Relaxed surfaces of Mg2TiO4 (P4122)

Miller indices refer to the conventional cell with roughly a = 6.0 Å, c = 8.4 Å. A slab's termination, or an adsorbate's site, needn't be the most stable one. Unless it was free, the lattice is the bulk crystal's, which may come from another functional.

A (001) slab (32 Mg, 64 O and 16 Ti atoms), relaxed in r2SCAN with the first 54 atoms held:
112
Lattice="5.9777 0 0 0 11.9554 0 0 0 31.492" pbc="T T F"
O 2.888 4.42 12.458
O 2.888 10.397 12.458
Mg 1.485 0 12.598
O 0.159 1.57 12.617
Ti 1.413 2.989 12.598
O 0.159 4.408 12.578
Mg 1.485 5.978 12.598
O 0.159 7.548 12.617
Ti 1.413 8.967 12.598
O 0.159 10.385 12.578
O 2.888 1.558 12.737
O 2.888 7.536 12.737
Mg 4.47 4.47 13.647
Mg 4.47 10.448 13.647
O 1.558 2.888 14.557
O 1.558 8.865 14.557
O 1.57 0.159 14.677
O 4.408 0.159 14.716
Ti 2.989 1.413 14.697
Mg 0 1.485 14.697
O 1.57 6.136 14.677
O 4.408 6.136 14.716
Ti 2.989 7.391 14.697
Mg 0 7.463 14.697
O 4.42 2.888 14.836
O 4.42 8.865 14.836
Mg 1.507 4.47 15.746
Mg 1.507 10.448 15.746
O 3.09 1.558 16.656
O 3.09 7.536 16.656
Mg 4.492 0 16.796
O 5.819 1.57 16.776
Ti 4.565 2.989 16.796
O 5.819 4.408 16.815
Mg 4.492 5.978 16.796
O 5.819 7.548 16.776
Ti 4.565 8.967 16.796
O 5.819 10.385 16.815
O 3.09 4.42 16.935
O 3.09 10.397 16.935
Mg 1.507 1.507 17.845
Mg 1.507 7.485 17.845
O 4.42 3.09 18.755
O 4.42 9.068 18.755
Mg 0 4.492 18.895
Ti 2.989 4.565 18.895
O 1.57 5.819 18.914
O 4.408 5.819 18.875
Mg 0 10.47 18.895
Ti 2.989 10.542 18.895
O 1.57 11.797 18.914
O 4.408 11.797 18.875
O 1.558 3.09 19.034
O 1.558 9.068 19.034
O 3.047 1.555 8.214
O 3.291 7.588 8.22
O 5.889 1.489 8.312
O 5.772 4.21 8.409
Mg 4.551 5.969 8.422
O 5.862 7.547 8.383
O 5.755 10.487 8.391
Mg 4.416 0.022 8.487
Ti 4.613 8.854 8.53
Mg 1.37 11.865 8.474
Ti 4.495 2.823 8.635
Mg 1.475 2.884 8.568
O 3.1 4.263 8.572
O 3.006 10.531 8.559
Mg 1.626 7.546 9.275
O 4.457 3.022 10.444
O 4.451 9.026 10.37
Mg 5.96 4.524 10.524
Ti 2.929 4.613 10.504
O 4.424 5.805 10.461
O 1.587 5.881 10.487
Mg 5.927 10.438 10.54
Ti 2.928 10.535 10.479
O 1.513 11.718 10.484
O 4.391 11.767 10.528
O 1.548 3.188 10.6
O 1.57 9.024 10.643
Mg 4.474 1.429 11.593
Mg 4.477 7.45 11.565
Mg 4.47 1.489 19.909
Mg 4.512 7.491 19.898
O 2.922 4.419 20.916
O 0.213 4.452 20.887
O 2.863 10.395 20.896
O 0.118 1.622 21.011
Ti 1.401 2.998 20.982
Mg 1.491 6.007 20.965
O 0.148 7.512 20.992
O 2.913 7.498 21.045
O 0.099 10.391 21.009
O 2.863 1.543 21.057
Ti 1.359 9.021 21.055
Mg 1.426 11.943 21.066
Mg 4.674 4.425 21.992
Mg 4.436 10.409 22.228
Ti 3.037 1.415 22.92
O 1.477 3.005 22.92
Ti 3.048 7.492 22.878
O 1.563 8.718 22.897
Mg 5.921 7.331 23.043
O 4.428 0.257 23.072
O 1.553 0.425 23.141
Mg 5.907 1.61 23.085
O 4.225 5.958 23.145
O 1.56 6.131 23.137
O 4.415 8.662 23.206
O 4.158 2.995 23.291
Mg 2.617 4.527 23.425

A (001) slab (32 Mg, 64 O and 16 Ti atoms), relaxed in r2SCAN:
112
Lattice="8.4537 0 0 0 8.4537 0 0 0 31.492" pbc="T T F"
Mg 2.858 7.659 8.111
O 5.03 7.628 8.215
O 1.18 3.434 8.264
O 0.964 7.202 8.339
O 7.184 0.915 8.41
O 5.09 2.854 8.394
Mg 3.163 3.268 8.426
O 2.985 5.451 8.378
Mg 7.37 7.407 8.44
O 3.183 1.097 8.562
Ti 5.369 1.067 8.595
Ti 1.092 5.234 8.614
O 7.582 5.374 8.616
Mg 8.45 2.172 9.261
Mg 4.396 6.259 9.507
O 5.162 1.089 10.443
O 1.154 1.039 10.518
Ti 3.008 1.166 10.466
O 3.218 3.04 10.492
Mg 5.28 3.152 10.482
O 0.968 5.326 10.456
Ti 7.319 5.295 10.473
O 7.404 7.22 10.505
Mg 0.977 7.443 10.5
O 3.106 7.519 10.522
O 7.396 3.27 10.622
O 5.458 5.15 10.589
Mg 6.342 0.003 11.598
Mg 2.111 4.21 11.617
O 3.118 0.928 12.438
O 7.381 5.141 12.479
Mg 1.034 1.048 12.614
O 7.461 1.219 12.649
Ti 7.343 3.116 12.592
O 5.455 3.206 12.586
Mg 5.289 5.255 12.633
O 3.239 5.46 12.614
Ti 3.115 7.352 12.562
O 1.219 7.456 12.557
O 5.152 7.36 12.724
O 0.942 3.131 12.758
Mg 4.211 2.082 13.636
Mg -0.001 6.322 13.639
O 3.271 7.377 14.525
O 7.516 3.143 14.568
Mg 7.399 1.052 14.708
O 0.995 1.218 14.693
Ti 1.099 3.105 14.707
O 2.997 3.233 14.708
Mg 3.164 5.286 14.695
O 5.213 5.451 14.687
Ti 5.33 7.344 14.696
O 7.22 7.449 14.709
O 5.302 0.934 14.826
O 1.074 5.172 14.844
Mg 6.358 4.232 15.746
Mg 2.131 8.448 15.746
O 5.3 7.508 16.648
O 1.075 3.293 16.666
O 7.223 0.993 16.784
Ti 5.325 1.122 16.785
O 5.222 3.009 16.799
Mg 3.172 3.175 16.784
O 2.993 5.231 16.783
Ti 1.103 5.337 16.796
O 0.986 7.23 16.805
Mg 7.391 7.394 16.797
O 3.289 1.084 16.924
O 7.497 5.303 16.967
Mg 8.437 2.144 17.856
Mg 4.226 6.359 17.853
O 5.169 1.096 18.734
O 3.234 3.008 18.843
O 0.925 5.32 18.769
O 1.228 1.02 18.906
Ti 3.116 1.111 18.9
Mg 5.261 3.179 18.878
O 5.446 5.225 18.935
Ti 7.342 5.329 18.93
O 7.466 7.22 18.879
Mg 1.063 7.426 18.859
O 3.154 7.54 19.013
O 7.345 3.299 19.054
Mg 6.338 0.016 19.875
Mg 2.115 4.223 19.894
O 3.169 0.957 20.87
O 1.231 7.531 20.903
Mg 1.053 1.075 21.01
O 7.445 1.187 21
O 0.935 3.138 21.049
Ti 7.235 3.06 21.026
O 5.38 3.188 20.974
Mg 5.204 5.238 20.992
O 7.333 5.162 20.97
O 3.178 5.46 20.987
Ti 3.093 7.386 21.019
O 5.195 7.355 21.036
Mg 0.169 6.421 21.985
Mg 4.223 2.055 22.231
O 7.41 3.13 22.93
Ti 1.143 3.159 22.897
O 3.355 7.307 22.876
Ti 5.319 7.447 22.878
Mg 7.39 0.959 23.066
O 0.863 1.373 23.098
O 2.957 3.312 23.082
Mg 3.143 5.274 23.052
O 7.212 7.23 23.114
O 5.407 0.793 23.228
O 5.191 5.478 23.153
O 0.803 5.052 23.277
Mg 7.085 5.021 23.381

A (001) slab (16 Mg, 32 O and 8 Ti atoms), relaxed in r2SCAN with the first 26 atoms held:
56
Lattice="5.9777 0 0 0 5.9777 0 0 0 30.5823" pbc="T T F"
O 1.558 2.888 12.458
O 1.57 0.159 12.578
O 4.408 0.159 12.617
Ti 2.989 1.413 12.598
Mg 0 1.485 12.598
O 4.42 2.888 12.737
Mg 1.507 4.47 13.647
O 3.09 1.558 14.557
Mg 4.492 0 14.697
O 5.819 1.57 14.677
Ti 4.565 2.989 14.697
O 5.819 4.408 14.716
O 3.09 4.42 14.836
Mg 1.507 1.507 15.746
O 4.42 3.09 16.656
Mg 0 4.492 16.796
Ti 2.989 4.565 16.796
O 1.57 5.819 16.815
O 4.408 5.819 16.776
O 1.558 3.09 16.935
Mg 4.47 1.507 17.845
O 2.888 4.42 18.755
Mg 1.485 0 18.895
O 0.159 1.57 18.914
Ti 1.413 2.989 18.895
O 0.159 4.408 18.875
Mg 2.445 1.444 8.215
O 4.175 3.077 8.23
O 1.455 5.751 8.334
O 4.178 5.919 8.305
O 1.42 3.099 8.435
Mg 5.817 4.495 8.418
Ti 2.931 4.474 8.575
Mg 4.658 1.531 9.444
O 2.837 1.561 10.387
O 0.068 4.405 10.437
O 2.848 4.466 10.437
Ti 1.382 3.014 10.533
O 0.166 1.533 10.578
Mg 1.407 5.956 10.552
Mg 4.459 4.472 11.629
O 2.855 1.567 18.95
Mg 4.488 4.523 19.932
O 1.562 2.905 20.826
O 4.406 0.189 20.948
O 1.565 0.142 20.96
Ti 2.955 1.397 21.031
Mg 0.003 1.481 21.047
O 4.434 2.919 21.016
Mg 1.554 4.468 22.165
O 3.161 1.58 22.866
Ti 4.509 3.168 22.876
O 5.799 4.447 23.012
O 5.591 1.613 23.108
Mg 4.466 5.955 23.073
O 3.188 4.417 23.211

A (110) slab (24 Mg, 48 O and 12 Ti atoms), relaxed in r2SCAN:
84
Lattice="8.396 0 0 0 8.4537 0 0 0 27.3806" pbc="T T F"
Mg 0.432 7.087 8.226
O 0.262 0.757 8.272
O 2.002 2.88 8.343
O 6.217 7.301 8.325
Mg 0.041 3.041 8.438
O 4.28 5.485 8.361
O 2.307 7.451 8.434
O 4.022 0.806 8.472
O 8.334 5.191 8.515
Mg 6.258 5.276 8.471
Ti 2.168 1.073 8.618
O 6.436 3.246 8.589
Ti 4.325 7.318 8.614
Mg 3.138 4.2 9.3
Mg 7.176 0.144 9.45
Ti 6.226 3.147 10.369
O 0.052 7.204 10.38
O 2.167 0.964 10.457
O 8.298 3.257 10.491
O 6.461 5.139 10.535
Ti 0.047 5.211 10.462
O 4.227 7.436 10.453
Mg 4.217 1.063 10.569
O 6.235 1.26 10.646
O 4.316 3.172 10.614
O 1.98 5.26 10.615
Mg 2.158 7.341 10.553
Mg 1.069 2.133 11.613
Mg 5.286 6.268 11.626
O 0.135 5.324 12.481
Mg 8.393 7.403 12.54
Mg 6.303 1.083 12.645
O 4.216 1.243 12.611
O 6.139 3.173 12.556
O 2.07 7.213 12.565
Ti 4.242 3.134 12.713
O 2.237 3.304 12.675
O 4.059 5.177 12.7
Ti 2.123 5.31 12.704
O 8.37 0.98 12.773
O 6.326 7.461 12.79
Mg 7.351 4.248 13.679
Mg 3.153 8.432 13.701
O 4.172 3.247 14.607
O 2.128 5.22 14.59
O 6.435 0.923 14.706
Ti 0.044 1.093 14.667
Mg 2.105 3.144 14.736
Ti 6.321 7.371 14.677
O 8.257 7.504 14.68
O 1.941 1.054 14.825
O 0.018 2.983 14.77
Mg 4.195 5.278 14.84
O 6.268 5.467 14.816
O 4.333 7.356 14.9
Mg 5.267 2.094 15.767
Mg 1.088 6.412 15.755
O 2.037 2.967 16.734
O 0.118 1.054 16.766
Mg 0.019 3.163 16.812
Mg 6.356 5.339 16.827
O 6.178 7.42 16.765
O 2.263 7.542 16.846
O 4.1 0.969 16.889
O 6.365 3.262 16.924
O 0.029 5.245 16.927
Ti 4.245 7.469 16.918
Ti 2.028 1.08 17.012
O 4.25 5.477 17.001
Mg 2.978 4.082 17.931
Mg 7.336 0.027 18.081
O 2.238 0.981 18.792
Ti 6.366 3.154 18.762
Ti 0.127 5.363 18.766
Mg 4.239 1.186 18.943
O 8.221 3.421 18.909
O 6.505 5.229 18.947
Mg 2.06 7.404 18.909
O 4.136 7.49 18.866
O 6.2 1.347 19.038
O 0.082 7.195 19.02
O 4.46 3.47 19.108
O 2.019 5.379 19.056
Mg 4.63 5.594 19.154

A (210) slab (32 Mg, 64 O and 16 Ti atoms), relaxed in r2SCAN:
112
Lattice="8.396 0 0 0 13.3665 0 0 0 25.4095" pbc="T T F"
O 8.163 0.705 7.44
O 4.281 0.87 7.437
Mg 6.26 1.049 7.547
O 2.461 10.622 7.712
O 5.997 3.005 8.007
O 6.103 9.74 8.124
Mg 4.109 9.786 8.109
Mg 3.095 12.525 8.055
Ti 4.053 2.53 8.224
O 2.24 2.866 8.167
O 0.105 4.779 8.629
Mg 5.842 4.993 8.589
O 3.97 4.587 8.696
O 8.227 11.532 8.806
Ti 1.983 4.679 8.921
Ti 0.041 0.088 9.04
Ti 6.411 11.294 9.034
Mg 1.196 10.198 9.124
O 4.493 11.563 9.062
O 2.045 6.509 9.234
Mg 7.534 3.21 9.298
O 6.43 13.313 9.253
Mg 0.064 6.637 9.394
O 6.403 6.67 9.454
O 1.955 13.333 9.456
Mg 6.224 8.634 9.865
O 4.152 8.93 9.94
O 4.098 2.097 10.005
O 0.049 1.764 10.054
Mg 2.034 1.957 10.077
O 0.075 8.596 10.064
O 2.077 4.007 10.634
O 6.257 4.228 10.623
Mg 3.147 7.368 10.614
Mg 5.205 0.576 10.683
Mg 4.139 4.049 10.743
O 6.227 10.599 10.731
Ti 4.097 10.703 10.817
O 2.213 10.771 10.803
Ti 6.266 6.052 11.333
O 0.128 12.716 11.344
O 8.28 6.175 11.406
O 4.362 6.009 11.457
O 4.03 12.555 11.451
Ti 1.967 12.722 11.467
O 2.044 1.176 11.936
O 6.449 7.942 11.871
Ti 0.051 8.117 11.867
Mg 8.324 1.299 11.979
Mg 1.022 4.727 12.136
Mg 7.394 11.351 12.137
O 6.263 1.362 12.163
O 1.996 7.996 12.18
Mg 6.295 3.342 12.597
O 4.134 10.122 12.619
O 4.249 3.57 12.684
O 0.051 9.796 12.726
O 8.332 3.244 12.791
Mg 2.097 10.025 12.813
O 6.194 5.37 13.229
O 2.065 12.004 13.246
Mg 3.196 2.016 13.273
Mg 5.22 8.64 13.274
Mg 4.125 12.068 13.431
Ti 4.249 5.249 13.542
O 2.251 5.424 13.539
O 6.242 12.191 13.473
Ti 6.165 0.645 13.942
O 8.228 0.812 13.958
O 4.082 7.192 14.003
O 0.164 7.358 13.952
O 4.326 0.65 14.065
Ti 2.068 7.315 14.077
O 6.411 2.596 14.607
Ti 8.295 2.663 14.592
O 2.029 2.767 14.679
Mg 8.337 9.317 14.667
Mg 1.007 12.791 14.726
Mg 7.345 5.999 14.796
O 2.059 9.139 14.786
O 6.275 9.359 14.776
O 4.273 4.771 15.346
Mg 6.233 11.409 15.333
O 8.296 11.27 15.405
O 4.247 11.603 15.356
O 8.35 4.437 15.469
Mg 2.026 4.733 15.544
O 6.153 0.034 15.954
O 2.205 6.697 15.955
Mg 4.262 6.73 16.016
Mg 3.336 10.156 16.111
O 2.232 0.053 16.156
O 6.243 6.858 16.176
O 0.295 1.804 16.347
Mg 5.394 3.168 16.286
Ti 2.213 2.072 16.375
Ti 4.239 13.278 16.369
Ti 6.181 8.688 16.488
O 4.029 1.835 16.604
O 8.168 8.779 16.714
Mg 1.644 8.373 16.821
O 4.303 8.588 16.781
O 6.438 10.5 17.243
Ti 8.251 10.836 17.186
O 1.905 3.627 17.286
Mg 8.307 3.581 17.3
Mg 7.293 0.842 17.354
O 1.799 10.362 17.403
O 6.659 2.744 17.698
Mg 2.062 12.317 17.863
O 0.083 12.497 17.972
O 3.965 12.662 17.969

A (103) slab (40 Mg, 80 O and 20 Ti atoms), relaxed in r2SCAN with the first 47 atoms held:
140
Lattice="5.9777 0 0 0 19.8012 0 0 0 27.3572" pbc="T T F"
O 3.09 14.816 11.389
Mg 1.485 3.56 11.869
Ti 4.565 13.461 11.869
O 3.09 12.106 12.349
O 2.888 2.09 12.403
O 1.558 7.006 12.419
O 0.159 2.13 12.518
O 5.819 12.168 12.454
O 1.57 16.922 12.587
O 4.408 16.906 12.553
O 4.42 7.125 12.673
Mg 1.507 8.944 12.825
Mg 4.47 18.868 12.814
Ti 1.413 0.853 13.137
Mg 0 5.795 13.14
Mg 4.492 10.754 13.137
Mg 0 15.712 13.133
Ti 2.989 15.778 13.102
Ti 2.989 5.73 13.171
Mg 1.507 12.564 13.448
Mg 4.47 2.64 13.459
O 4.42 14.383 13.601
O 1.57 4.586 13.686
O 4.408 4.602 13.72
O 5.819 9.34 13.82
O 0.159 19.378 13.755
O 3.09 9.402 13.924
O 1.558 14.502 13.854
O 2.888 19.418 13.87
Ti 4.565 8.047 14.404
Mg 1.485 17.948 14.404
O 3.09 6.692 14.884
O 2.888 16.477 14.938
O 1.558 1.592 14.954
O 5.819 6.754 14.988
O 1.57 11.508 15.122
O 4.408 11.492 15.088
O 0.159 16.518 15.052
O 4.42 1.711 15.207
Mg 4.47 13.454 15.349
Mg 1.507 3.53 15.36
Ti 2.989 10.364 15.637
Ti 2.989 0.316 15.706
Mg 0 0.382 15.675
Mg 4.492 5.34 15.671
Mg 0 10.299 15.667
Ti 1.413 15.241 15.671
O 0.624 2.138 7.316
O 0.226 12.8 7.351
O 1.613 7.739 7.546
O 4.446 7.878 7.478
O 1.528 17.973 7.491
O 4.32 17.961 7.71
Mg 1.463 0.262 7.781
Mg 4.42 9.686 7.98
Mg 4.874 1.724 8.13
Mg 5.956 6.675 8.08
Mg 5.929 16.78 8.114
Ti 3.084 6.818 8.167
Ti 1.234 11.699 8.24
Ti 2.767 16.843 8.22
Mg 1.321 3.507 8.439
O 4.372 5.411 8.429
O 4.329 15.508 8.54
O 2.835 10.616 8.554
Mg 5.044 13.767 8.627
O 1.456 15.505 8.581
O 3.2 0.6 8.706
O 0.095 10.361 8.717
O 1.526 5.432 8.765
O 5.885 0.237 8.946
Mg 1.468 8.902 9.252
Ti 4.523 18.894 9.319
O 4.491 2.567 9.929
O 2.926 7.573 9.871
O 1.444 12.498 9.875
O 2.981 17.553 9.916
O 0.162 7.551 9.976
O 5.732 17.576 10
O 1.594 2.566 10.1
O 4.396 12.525 10.076
Mg 4.421 4.514 10.187
Mg 1.564 14.519 10.255
Ti 3.017 1.416 10.591
Ti 1.383 6.207 10.631
Mg 4.433 16.193 10.59
Mg 0.005 1.327 10.671
Ti 3.009 11.194 10.668
Mg 5.961 11.186 10.685
Mg 4.504 8.007 10.974
Mg 1.393 18.036 10.982
O 4.353 0.047 11.085
O 1.594 10.027 11.066
O 4.372 10.016 11.1
O 0.119 5 11.197
O 5.781 14.698 11.158
O 1.584 0.157 11.271
O 2.859 5.054 11.278
Mg 4.47 17.034 15.952
Mg 1.51 7.044 16.051
O 4.419 8.96 16.117
O 0.157 13.923 16.209
O 1.549 18.961 16.187
O 4.409 18.973 16.205
O 3.125 3.931 16.343
O 5.84 3.908 16.285
O 1.538 9.038 16.314
O 2.859 14.027 16.347
Ti 4.461 2.752 16.974
Mg 1.512 12.551 16.971
O 3.072 1.246 17.431
O 2.891 11.064 17.417
O 5.797 1.275 17.543
O 1.473 15.992 17.468
O 4.479 6.08 17.598
O 0.211 11.065 17.606
O 4.442 16.105 17.665
O 1.567 6.172 17.754
Mg 1.321 17.938 17.92
Mg 4.506 7.978 18.002
Mg 0.078 4.855 18.087
Ti 1.459 9.637 18.086
Mg 5.919 14.685 18.087
Mg 1.456 1.984 18.236
Mg 4.496 19.727 18.153
Mg 4.508 11.678 18.292
Ti 2.953 14.651 18.422
O 4.468 3.605 18.609
Ti 3.014 4.951 18.559
O 4.407 13.528 18.637
O 1.522 13.621 18.706
O 1.576 3.755 18.814
O 2.996 18.478 18.78
O 0.256 8.527 18.872
O 2.908 8.82 18.868
O 5.675 18.243 19.005
Ti 4.155 17.191 19.145
Mg 1.77 7.278 19.393
O 3.272 15.782 19.908
O 2.973 5.925 20.008
